Relaxed structures from a DFT study of N on Si's site in NiSi (Pnma)

They can include metastable forms and reference structures, such as a clean host or a free molecule. Learned potentials proposed many of the starting structures, and made any amorphous part.

A periodic cell (NNi48Si47), relaxed in PBEsol:
96
Lattice="0 0 -11.0218 0 -10.0773 -5.5109 -10.1988 0 -5.5109" pbc="T T T"
Ni -10.166 -9.234 -21.021
Si -9.296 -9.243 -18.813
Si -9.282 -5.878 -18.819
Ni -7.697 -7.579 -18.26
Ni -5.15 -7.571 -17.575
Si -6.676 -9.295 -17.053
Si -6.746 -5.888 -17.019
Si -8.563 -7.563 -16.067
Si -3.466 -7.56 -16.057
Si -8.558 -4.206 -16.051
Si -8.558 -0.833 -16.051
Ni -10.155 -9.234 -15.505
Ni -5.042 -9.243 -15.508
Ni -10.166 -5.882 -15.51
Ni -5.059 -5.889 -15.506
Ni -10.133 -2.52 -15.487
Ni -2.509 -9.251 -14.823
Ni -7.595 -9.237 -14.828
Ni -7.601 -5.883 -14.813
Ni -2.517 -5.873 -14.808
Ni -7.59 -2.52 -14.812
Si -6.007 -7.559 -14.259
Si -0.925 -7.556 -14.264
Si -6.005 -4.184 -14.286
Si -6.005 -0.855 -14.286
Si -9.282 -9.238 -13.308
Si -4.187 -9.235 -13.298
Si -9.296 -5.874 -13.302
Si -4.204 -5.832 -13.278
Si -9.289 -2.52 -13.294
N -3.783 -2.52 -13.207
Ni -7.691 -4.191 -12.763
Ni -7.691 -0.848 -12.763
Ni -7.697 -7.538 -12.749
Ni -2.608 -7.547 -12.749
Ni -2.644 -4.101 -12.746
Ni -2.644 -0.938 -12.746
Ni -5.15 -7.546 -12.064
Ni -0.06 -7.549 -12.064
Ni -0.046 -4.195 -12.056
Ni -5.097 -4.017 -12.135
Ni -5.097 -1.022 -12.134
Si -6.746 -9.229 -11.508
Si -1.65 -9.233 -11.501
Si -6.676 -5.822 -11.542
Si -1.657 -5.841 -11.532
Si -6.771 -2.52 -11.483
Si -1.616 -2.52 -11.446
Si -8.563 -7.553 -10.556
Si -8.564 -4.203 -10.553
Si -8.564 -0.836 -10.553
Si -3.466 -7.557 -10.546
Si -3.476 -4.175 -10.532
Si -3.476 -0.864 -10.532
Ni -5.059 -9.227 -9.995
Ni -10.155 -5.882 -9.994
Ni -5.042 -5.874 -9.997
Ni -10.168 -2.52 -9.988
Ni -5.056 -2.52 -9.98
Ni -7.601 -9.234 -9.302
Ni -2.517 -9.244 -9.297
Ni -7.595 -5.88 -9.317
Ni -2.509 -5.865 -9.312
Ni -7.606 -2.52 -9.302
Ni -2.497 -2.52 -9.269
Si -0.925 -7.56 -8.753
Si -6.007 -7.557 -8.749
Si -6.014 -4.205 -8.746
Si -0.912 -4.2 -8.735
Si -6.014 -0.834 -8.747
Si -0.912 -0.839 -8.736
Si -4.204 -9.285 -7.767
Si -4.187 -5.882 -7.788
Si -9.305 -2.52 -7.803
Si -4.207 -2.52 -7.778
Ni -2.608 -7.57 -7.238
Ni -7.706 -4.199 -7.239
Ni -2.605 -4.195 -7.219
Ni -7.706 -0.84 -7.239
Ni -2.605 -0.845 -7.219
Ni -0.06 -7.568 -6.553
Ni -5.159 -4.217 -6.555
Ni -5.159 -0.822 -6.555
Ni -0.064 -4.198 -6.535
Ni -0.064 -0.842 -6.535
Si -1.657 -9.276 -6.021
Si -1.65 -5.884 -5.99
Si -6.738 -2.52 -6.007
Si -1.665 -2.52 -5.951
Si -3.492 -4.197 -5.028
Si -3.492 -0.842 -5.028
Ni -5.09 -2.52 -4.522
Ni -2.663 -2.52 -3.705
Si -0.93 -4.2 -3.235
Si -0.93 -0.84 -3.235
Ni -0.046 -0.845 -1.035
